Relaxed structures: amorphous Sn57Al35In8 oxide

A learned potential made each cell by melting and quenching, and DFT then relaxed it at 0 K.

A cell of the glass, with its volume free (Al13In3O66Sn21), relaxed in r2SCAN+rVV10:
103
Lattice="10.7238 0 0 0 10.7238 0 0 0 10.7238" pbc="T T T"
Sn 1.127 0.957 0.019
O 0.878 7.473 0.079
O 2.634 10.056 0.314
Al 0.905 5.718 0.506
O 2.654 2.222 0.703
O 4.51 6.859 0.8
In 9.372 7.61 0.846
O 0.451 3.948 0.927
Sn 9.132 3.915 0.896
In 5.99 8.193 0.916
O 7.783 2.346 1.128
Sn 8.404 0.434 1.22
O 4.14 4.163 1.221
O 5.099 1.115 1.293
Sn 5.924 3.152 1.408
O 7.282 4.772 1.446
O 9.626 9.583 1.5
O 1.102 0.499 1.983
O 2.183 5.478 1.972
Al 4.011 5.909 2.145
O 7.589 7.422 2.126
Al 2.692 10.028 2.08
Sn 2.337 3.461 2.195
O 10.521 6.385 2.176
O 4.47 9.305 2.286
O 6.957 10.275 2.354
Al 5.24 0.236 2.821
O 1.489 8.835 2.765
O 9.243 3.773 2.958
O 3.44 0.508 3.219
O 9.018 0.863 3.191
O 5.269 5.148 3.202
Sn 10.625 10.148 3.208
O 6.082 2.25 3.273
Sn 7.194 5.919 3.348
Sn 1.299 6.868 3.435
O 1.07 2.698 3.509
O 3.3 6.896 3.576
O 3.556 3.248 3.926
Al 10.585 3.85 4.074
Al 7.617 10.311 4.073
Sn 8.018 2.513 4.18
In 4.397 8.492 4.312
O 9.024 9.237 4.325
O 5.722 10.305 4.505
Sn 2.508 1.569 4.597
Al 5.236 3.855 4.576
O 7.105 4.243 4.551
O 6.101 7.384 4.614
O 0.666 5.243 4.775
O 1.087 10.719 4.754
O 8.376 6.365 5.057
O 0.674 7.835 5.094
O 7.564 0.9 5.323
O 9.693 2.947 5.317
Sn 9.398 7.892 5.843
O 5.582 2.59 5.851
O 3.815 0.823 6.03
Al 5.788 0.801 5.963
O 3.151 8.89 5.976
Al 1.383 9.385 5.961
O 5.177 5.032 6.135
O 1.591 2.454 6.188
Sn 6.501 6.541 6.392
Al 0.773 5.631 6.553
Al 10.672 2.696 6.731
O 10.474 9.257 6.77
O 2.364 5.983 7.009
O 7.73 8.017 7.108
O 10.142 6.602 7.299
O 5.913 10.198 7.269
O 1.62 10.53 7.379
O 10.723 4.254 7.498
Sn 2.678 1.489 7.61
Sn 5.731 3.694 7.63
O 5.052 7.448 7.647
O 7.38 5.16 7.691
Sn 4.127 9.295 7.722
O 10.166 1.479 7.814
O 6.888 2.075 7.967
O 3.803 3.072 7.993
Al 10.575 10.433 8.031
O 8.781 10.369 8.398
Sn 9.224 5.219 8.506
Sn 3.467 6.315 8.55
Sn 7.231 9.206 8.671
O 3.828 0.314 8.784
O 2.829 8.217 8.887
Sn 8.504 1.612 9.007
O 4.844 4.998 9.104
O 1.687 2.184 9.21
O 8.746 3.549 9.579
O 0.503 10.027 9.642
O 5.448 9.322 9.779
O 2.229 5.239 9.923
Sn 3.41 3.568 9.955
Sn 5.227 0.631 10.145
O 5.333 2.682 10.11
Al 1.719 8.819 10.137
O 7.262 0.383 10.205
O 7.759 8.105 10.255
O 9.717 5.728 10.425
O 9.815 1.367 10.721

A cell of the glass, with its volume free (Al13In3O66Sn21), relaxed in r2SCAN+rVV10:
103
Lattice="10.8523 0 0 0 10.8523 0 0 0 10.8523" pbc="T T T"
O 7.454 3.061 0.073
O 2.821 1.144 0.253
O 1.571 3.94 0.356
Sn 1.803 10.303 0.45
O 7.315 9.176 0.561
O 2.734 6.351 0.766
Sn 9.975 7.779 0.839
O 5.575 0.629 0.937
O 10.038 2.947 0.869
O 8.448 6.535 0.906
O 8.702 0.576 1.057
In 4.145 4.869 1.108
Sn 5.44 9.454 1.194
O 0.221 6.062 1.332
O 3.407 9.452 1.287
Al 4.136 1.786 1.402
Sn 7.207 1.769 1.582
O 0.367 0.143 1.68
O 5.644 7.39 1.663
O 1.004 8.507 1.667
Al 10.092 1.526 1.979
Sn 0.584 4.06 2.05
Al 1.819 6.864 2.201
O 3.246 3.186 2.26
O 9.572 8.836 2.522
O 5.783 2.514 2.653
O 3.414 0.78 2.88
O 5.14 5.026 2.947
O 0.519 2.356 2.974
Al 0.18 9.778 2.96
O 8.672 2.1 3.057
O 5.196 9.544 3.238
O 1.612 5.316 3.253
O 2.911 7.631 3.392
Sn 3.237 9.676 3.415
Sn 6.103 6.667 3.501
Al 8.593 9.172 3.912
Al 5.934 3.698 3.983
Sn 2.923 2.308 4.054
O 7.385 7.972 4.124
O 1.437 9.876 4.164
O 7.441 10.537 4.162
O 7.176 5.066 4.303
O 9.928 10.693 4.28
O 10.22 5.263 4.647
Sn 8.419 1.275 4.898
O 4.609 3.075 5.016
O 1.545 3.191 5.119
Al 1.298 5.02 5.061
O 5.113 7.276 5.074
O 9.65 8.376 5.209
In 5.962 9.416 5.243
O 7.175 2.842 5.3
Sn 3.146 7.25 5.386
Sn 8.618 4.369 5.502
O 3.142 5.243 5.455
O 1.132 6.851 5.498
Al 10.244 6.792 5.644
O 3.603 9.255 5.571
O 3.403 0.998 5.702
O 9.693 2.747 6.021
Sn 10.333 9.993 6.238
O 6.103 0.405 6.507
O 0.778 0.701 6.62
O 8.678 0.291 6.667
Sn 4.894 2.047 6.767
O 9.106 5.939 6.823
Sn 2.486 10.45 6.819
Sn 0.716 2.699 6.94
O 1.084 4.699 6.991
O 6.397 8.415 7.133
O 1.055 9.065 7.19
Sn 3.212 4.841 7.404
O 3.542 7.026 7.47
O 2.886 2.614 7.695
O 5.084 4.08 7.674
O 9.556 8.822 7.8
Al 7.375 0.642 7.97
Al 7.855 8.548 8.14
Sn 4.717 8.446 8.243
O 3.837 10.194 8.239
O 6.105 1.87 8.46
O 7.96 4.088 8.592
Al 8.856 5.627 8.566
O 0.342 2.494 8.919
Al 0.118 8.939 8.946
O 7.336 10 8.964
O 7.871 7.029 9.057
O 8.632 1.14 9.302
O 2.755 4.912 9.288
Sn 6.077 3.631 9.497
O 1.274 10.162 9.47
O 10.16 4.97 9.567
In 2.423 2.669 9.784
Sn 9.362 2.97 9.826
O 0.409 7.422 9.813
O 5.221 8.236 10.109
Sn 1.197 5.681 10.264
O 9.751 9.302 10.366
Al 8.366 10.428 10.441
O 5.747 5.391 10.475
O 4.491 3.059 10.781
Sn 6.795 7.073 10.851

A cell of the glass, with its volume free (Al13In3O66Sn21), relaxed in r2SCAN+rVV10:
103
Lattice="10.6857 0 0 0 10.6857 0 0 0 10.6857" pbc="T T T"
O 1.234 4.494 0.071
O 5.86 8.378 0.148
Al 2.273 6.912 0.215
O 4.346 10.585 0.239
O 9.369 3.685 0.297
Al 7.428 7.483 0.372
O 5.061 3.575 0.531
Sn 4.202 1.838 0.649
O 6.735 5.714 0.57
O 2.665 8.536 0.755
Sn 9.744 10.042 0.773
Sn 0.513 2.888 1.189
O 7.38 2.481 1.33
Sn 4.836 5.272 1.455
O 9.568 5.89 1.496
Sn 4.512 8.942 1.497
O 2.324 2.177 1.622
O 1.66 6.529 1.777
O 10.522 8.572 1.828
Sn 7.988 4.586 1.858
O 10.551 1.034 2.012
O 7.848 7.678 2.124
O 8.273 10.322 2.233
O 3.267 4.453 2.51
O 4.761 7.083 2.504
O 4.448 1.495 2.685
Sn 1.65 8.429 2.725
Sn 8.329 1.497 2.826
O 3.163 9.782 2.848
O 6.246 4.515 2.858
Al 9.47 7.125 2.863
O 5.729 9.805 2.928
O 9.065 3.314 3.015
Al 3.107 2.635 3.244
O 0.631 3.928 3.205
Sn 1.857 5.506 3.479
Sn 7.388 9.001 3.67
Al 0.525 0.684 3.807
O 0.323 6.882 3.835
Al 4.366 10.661 3.784
O 8.622 5.538 3.964
O 2.693 7.293 4.136
O 7.001 1.959 4.245
Al 5.933 3.347 4.154
O 0.871 9.692 4.2
O 9.045 8.213 4.287
O 9.613 1.034 4.444
O 1.898 1.659 4.393
O 4.232 3.324 4.431
Al 9.854 4.192 4.402
Sn 4.572 7.357 4.686
O 6.566 7.317 4.761
Al 7.355 5.791 5.225
O 4.547 9.222 5.196
O 4.266 0.909 5.256
O 2.395 4.871 5.343
O 7.486 10.248 5.347
O 6.099 4.54 5.472
In 10.623 8.296 5.526
O 9.041 3.248 5.83
Al 4.127 4.408 5.814
Sn 8.269 1.415 5.948
O 10.57 5.055 5.868
O 4.309 6.178 6.338
Sn 2.694 1.234 6.417
In 5.698 10.477 6.42
Al 1.387 5.585 6.619
O 1.333 7.349 6.773
O 3.715 3.024 6.909
O 8.132 5.722 6.85
O 6.568 1.732 6.974
Al 9.38 4.415 7.132
O 1.2 2.224 7.433
O 1.474 10.431 7.384
O 9.904 8.617 7.544
O 9.39 0.749 7.598
O 4.222 0.447 7.866
O 2.428 5.163 8.056
O 6.721 9.71 8.128
Sn 5.075 2.425 8.244
O 5.346 4.494 8.419
O 10.612 4.677 8.41
Sn 4.106 6.272 8.433
Sn 1.205 8.6 8.391
Al 0.382 0.872 8.451
O 8.103 3.709 8.54
O 5.899 7.113 8.51
Sn 7.077 5.518 8.576
Sn 8.627 9.763 8.602
O 3.253 8.183 8.679
Sn 1.718 3.485 8.983
In 4.936 9.498 9.219
O 3.372 2.447 9.509
O 0.233 10.036 9.61
O 8.479 6.441 9.675
O 6.086 1.658 9.755
O 0.879 7.089 9.797
O 0.566 2.03 9.889
Sn 7.907 2.396 10.083
O 8.776 0.633 10.152
Sn 10.211 5.584 10.235
O 8.544 8.797 10.385
O 3.754 6.063 10.48

A cell of the glass, with its volume free (Al13In3O66Sn21), relaxed in r2SCAN+rVV10:
103
Lattice="10.844 0 0 0 10.844 0 0 0 10.844" pbc="T T T"
Sn 8.389 8.9 0.03
O 3.005 9.672 0.067
O 6.249 2.71 0.234
O 10.716 10.045 0.646
Al 5.603 1.035 0.961
O 4.08 7.539 0.954
O 4.05 1.981 1.137
In 2.578 6.112 1.109
O 9.699 1.237 1.227
Sn 5.882 6.689 1.157
O 8.603 3.848 1.296
O 10.128 6.149 1.638
Sn 2.194 1.548 1.669
O 4.514 5.012 1.736
O 1.593 8.087 1.718
O 7.068 0.803 1.924
O 8.375 9.4 1.957
Sn 3.417 9.153 2.088
O 4.939 10.473 2.091
Al 9.883 10.489 2.226
O 1.423 3.21 2.274
O 7.112 5.676 2.442
Sn 8.369 2.233 2.451
Al 8.865 5.237 2.639
O 5.878 8.084 2.719
O 2.135 10.81 2.879
O 1.851 5.828 3.069
Sn 0.327 7.239 3.124
Sn 6.695 9.968 3.105
O 6.388 2.822 3.291
O 10.561 9.235 3.338
Sn 5.543 4.598 3.398
O 9.319 0.779 3.554
O 8.903 3.777 3.757
O 3.976 3.403 4.023
Sn 2.072 4.021 3.951
O 3.538 8.397 3.957
O 9.573 6.413 4.056
Al 5.234 7.732 4.466
O 5.075 6.006 4.577
O 6.904 0.438 4.7
O 4.191 0.396 4.759
O 1.465 2.245 4.796
Sn 5.439 1.904 4.919
O 6.716 8.722 4.863
Sn 2.264 0.425 5.025
O 1.018 7.838 5.006
Al 10.774 9.258 5.095
Al 8.437 3.794 5.475
O 0.959 4.625 5.495
O 0.238 0.053 5.6
In 9.006 0.861 5.562
Al 2.773 8.065 5.61
O 6.943 2.95 5.897
O 7.929 5.342 5.939
O 9.273 8.802 5.867
Sn 9.154 6.794 6.121
O 4.561 7.936 6.146
O 9.667 2.745 6.196
O 2.318 9.627 6.329
O 4.52 2.643 6.583
Sn 0.755 2.695 6.672
Sn 7.284 9.291 6.681
O 2.575 6.675 6.828
Al 1.2 5.635 6.938
O 2.284 1.295 7.048
O 8.138 0.183 7.231
Al 6.005 3.468 7.395
O 10.535 6.313 7.437
Al 4.274 6.676 7.355
O 5.193 5.195 7.536
O 7.747 7.525 7.515
Al 2.055 10.538 7.845
O 1.558 4.148 7.857
Al 4.16 1.598 8.011
O 6.224 9.865 8.218
O 5.94 1.807 8.346
O 7.322 4.119 8.414
O 0.271 1.891 8.545
O 3.683 10.747 8.496
In 6.748 6.168 8.736
Al 7.17 0.581 8.885
O 4.581 7.551 8.875
O 0.842 9.984 8.958
O 3.541 2.694 9.274
O 8.465 1.856 9.585
Sn 1.526 3.214 9.644
Sn 4.765 9.403 9.561
O 8.609 10.353 9.636
Sn 10.19 0.819 10.101
O 10.619 4.079 10.138
Sn 7.95 3.657 10.234
O 8.361 5.702 10.173
O 1.386 6.779 10.23
O 9.963 7.941 10.204
O 5.737 5.346 10.429
Sn 10.314 5.985 10.413
O 5.919 10.841 10.406
O 6.682 7.964 10.618
Sn 1.111 8.788 10.551
O 1.295 1.511 10.774
Sn 4.537 3.712 10.822
O 2.642 4.408 10.835

A cell of the glass, with its volume free (Al13In3O66Sn21), relaxed in r2SCAN+rVV10:
103
Lattice="10.7663 0 0 0 10.7663 0 0 0 10.7663" pbc="T T T"
O 6.237 7.509 0.116
O 8.448 9.362 0.132
Sn 10.259 2.176 0.155
O 4.508 10.051 0.717
O 3.705 4.473 0.861
O 0.628 8.921 0.929
O 8.495 6.288 0.952
Al 7.695 8.037 1.09
Al 9.871 9.882 1.149
O 0.856 3.257 1.215
Al 2.062 5.303 1.206
O 2.812 6.974 1.39
O 8.771 3.555 1.485
In 4.637 7.966 1.658
O 6.733 1.409 1.752
O 9.86 0.795 1.934
O 1.953 0.863 1.909
O 0.571 6.148 1.887
Al 1.435 7.854 2.091
O 9.06 8.68 2.223
O 6.492 8.826 2.174
Sn 3.735 0.221 2.359
Al 2.051 2.565 2.383
Sn 9.714 5.197 2.375
O 3.872 2.382 2.612
Al 7.542 2.745 2.592
O 6.584 4.16 2.84
Sn 4.508 4.313 2.8
O 5.183 6.267 2.77
O 2.969 9.107 2.844
O 2.324 4.45 2.923
In 7.083 10.465 3.219
O 8.652 6.37 3.564
O 0.572 8.191 3.627
O 5.171 0.233 3.832
Sn 10.219 1.013 3.884
O 10.183 3.964 3.93
O 8.073 1.776 3.958
O 1.357 2.38 4.127
Sn 6.611 5.984 4.147
Sn 9.376 8.208 4.116
O 8.893 10.202 4.338
Al 1.273 4.267 4.431
O 6.944 7.974 4.552
O 0.953 10.681 4.601
O 5.067 4.63 4.84
Sn 2.103 8.933 4.815
O 3.103 7.263 5.037
O 0.45 5.78 5.174
Al 2.049 1.164 5.373
O 7.776 5.091 5.515
O 3.197 10.489 5.478
O 9.935 1.798 5.675
O 3.523 2.211 5.734
O 2.511 4.642 5.675
Sn 4.902 0.69 5.909
Sn 9.68 4.73 6.024
Sn 7.985 1.494 6.097
Al 4.014 3.887 6.065
Al 1.972 6.391 6.06
O 9.106 8.056 6.102
O 6.718 10.449 6.099
O 6.181 2.242 6.166
O 1.088 8.088 6.417
Sn 7.075 8.457 6.457
O 6.136 6.736 6.94
O 1.346 1.142 7.013
O 0.313 3.631 7.038
O 8.514 3.283 7.163
In 6.747 4.475 7.182
Al 10.383 7.759 7.306
Al 10.513 1.907 7.419
O 9.096 0.644 7.647
O 4.824 4.026 7.676
O 10.073 6.017 7.694
O 2.021 6.107 7.825
O 4.162 0.667 7.859
O 4.976 8.724 8.22
O 7.689 8.591 8.352
Sn 2.508 1.696 8.539
Sn 0.696 4.717 8.707
O 10.371 8.88 8.673
O 2.571 3.616 8.917
O 7.357 5.617 8.885
Sn 6.06 7.207 8.944
O 0.45 2.159 9.109
Sn 8.522 10.29 9.183
Al 2.748 6.708 9.298
Sn 4.416 10.139 9.443
O 6.436 0.064 9.452
O 4.387 6.076 9.452
O 2.707 8.414 9.585
O 2.48 0.17 9.784
Sn 4.397 4.062 9.763
Sn 1.085 9.504 9.836
O 9.911 4.16 9.982
O 4.492 2.046 10.118
O 8.42 1.651 10.16
O 1.616 5.679 10.246
O 10.399 0.08 10.38
O 6.394 3.737 10.494
Sn 8.109 4.791 10.486
Sn 6.44 1.682 10.586

A cell of the glass, with its volume free (Al13In3O66Sn21), relaxed in r2SCAN+rVV10:
103
Lattice="10.8337 0 0 0 10.8337 0 0 0 10.8337" pbc="T T T"
O 8.378 8.332 0.365
O 2.607 4.956 0.537
O 5.827 7.444 0.648
O 7.155 10.517 0.638
Al 6.245 5.648 0.713
Sn 9.136 6.465 0.656
O 1.894 8.732 0.799
Sn 3.968 8.263 0.901
O 9.961 4.47 0.981
Sn 9.214 2.555 1.092
O 7.286 2.974 1.23
Al 6.79 8.867 1.218
O 10.05 10.223 1.264
O 3.118 0.749 1.396
Sn 1.12 0.159 1.503
O 0.223 2.011 1.83
O 7.701 5.93 1.983
O 5.144 5.173 2.117
O 5.186 9.421 2.091
O 10.03 7.561 2.313
O 3.191 7.15 2.389
Sn 3.093 5.084 2.486
Al 9.32 9.179 2.514
Sn 1.224 7.666 2.551
Al 6.936 2.101 2.804
O 8.734 1.732 2.87
O 1.092 5.627 2.878
O 7.627 8.568 2.883
O 5.201 2.635 2.952
O 2.346 3.275 2.962
O 1.197 9.602 3.031
Sn 3.557 1.664 3.245
Al 0.718 2.52 3.492
Al 7.967 6.863 3.462
O 1.71 0.997 3.598
O 6.914 0.427 3.678
Sn 5.755 4.611 3.955
Sn 5.643 9.727 4.043
O 9.693 10.001 4.021
Al 8.688 0.625 4.248
O 7.189 3.262 4.299
O 3.834 5.089 4.415
O 6.596 6.376 4.435
O 4.216 0.258 4.535
Al 0.656 10.546 4.481
O 10.761 3.711 4.61
O 9.263 6.575 4.628
O 10.559 1.284 4.713
O 1.201 7.509 4.659
Sn 0.356 5.665 4.829
O 4.506 8.279 4.858
O 3.231 2.508 5.617
O 6.83 9.285 5.683
O 1.818 10.242 5.803
O 8.312 1.299 5.896
In 2.678 8.235 5.893
O 5.606 4.303 6.074
Sn 10.062 2.432 6.236
In 5.95 7.254 6.233
Sn 6.906 2.756 6.34
O 1.79 5.123 6.27
Al 9.191 7.13 6.34
Sn 3.337 0.697 6.431
Sn 3.602 4.389 6.389
O 9.59 8.762 6.575
O 8.653 3.772 6.746
O 10.472 6.017 6.764
O 5.658 1.262 6.892
O 4.059 6.754 7.056
O 7.779 6.458 7.2
O 4.291 9.957 7.249
Sn 6.36 10.248 7.378
O 10.46 0.731 7.49
O 0.59 3.11 7.513
Al 0.656 4.93 7.725
Al 9.614 10.015 7.688
O 2.133 8.46 8.031
O 6.056 8.396 8.212
O 2.593 1.126 8.292
O 6.813 3.453 8.419
O 3.928 4.087 8.375
Sn 8.202 4.924 8.441
O 8.034 10.509 8.422
Sn 4.086 8.295 8.548
Sn 0.634 1.589 8.996
O 10.105 4.758 9.019
O 1.778 5.424 8.993
Al 5.309 3.397 9.337
O 10.213 9.453 9.263
In 1.041 8.314 9.746
Al 3.458 5.29 9.76
O 4.966 1.841 9.977
O 3.565 7.077 10.049
Sn 3.434 0.722 10.175
O 9.581 1.447 10.217
O 4.124 9.649 10.156
O 1.417 0.143 10.308
O 1.367 2.85 10.279
O 7.708 5.637 10.272
O 5.156 4.839 10.351
Sn 8.786 10.315 10.432
Sn 0.732 4.696 10.609
O 0.165 6.706 10.785
